Relaxed structures from a DFT study of the gas-phase insertion NbH3Cp2 + SiH2 → NbH2(SiH3)Cp2

They can include metastable forms and fragments. Learned potentials proposed many of the starting structures.

A free molecule (10 C, 15 H, 1 Nb and 1 Si atoms, singlet), relaxed in ωB97X-D3(BJ):
27
pbc="F F F"
Nb 0.3 -0.137 -0.021
C -0.192 -1.379 -1.978
H 0.282 -1.126 -2.924
C -1.421 -0.83 -1.491
H -2.09 -0.165 -2.033
C -1.666 -1.41 -0.218
H -2.527 -1.207 0.418
C -0.609 -2.327 0.067
H -0.513 -2.935 0.966
C 0.288 -2.319 -1.028
H 1.192 -2.917 -1.122
C 1.701 0.327 1.876
H 2.7 -0.092 1.972
C 1.369 1.555 1.246
H 2.069 2.239 0.77
C -0.043 1.755 1.358
H -0.593 2.649 1.071
C -0.578 0.62 2.024
H -1.628 0.465 2.271
C 0.499 -0.262 2.34
H 0.416 -1.216 2.858
H 1.274 0.687 -1.242
H 1.903 -0.745 -0.246
Si -0.387 1.834 -1.478
H 0.429 3.072 -1.284
H -1.799 2.304 -1.223
H -0.375 1.559 -2.948

The reactants' complex (10 C, 15 H, 1 Nb and 1 Si atoms, singlet), relaxed in ωB97X-D3(BJ):
27
pbc="F F F"
Nb 0.225 0.063 -0.215
C 1.544 -0.514 1.66
H 1.823 -1.55 1.846
C 0.382 0.144 2.165
H -0.406 -0.298 2.773
C 0.422 1.486 1.725
H -0.325 2.25 1.933
C 1.577 1.658 0.914
H 1.881 2.581 0.426
C 2.291 0.423 0.9
H 3.252 0.243 0.422
C 0.038 -2.283 -0.439
H 0.637 -2.952 0.178
C 0.409 -1.774 -1.71
H 1.326 -2 -2.251
C -0.66 -0.949 -2.173
H -0.691 -0.408 -3.117
C -1.701 -1 -1.207
H -2.654 -0.479 -1.277
C -1.268 -1.797 -0.126
H -1.834 -1.99 0.784
H 1.591 0.091 -1.226
H 0.543 1.247 -1.443
H -0.957 1.432 -0.52
Si -2.414 1.58 0.405
H -3.058 1.76 -0.969
H -1.971 3.036 0.542
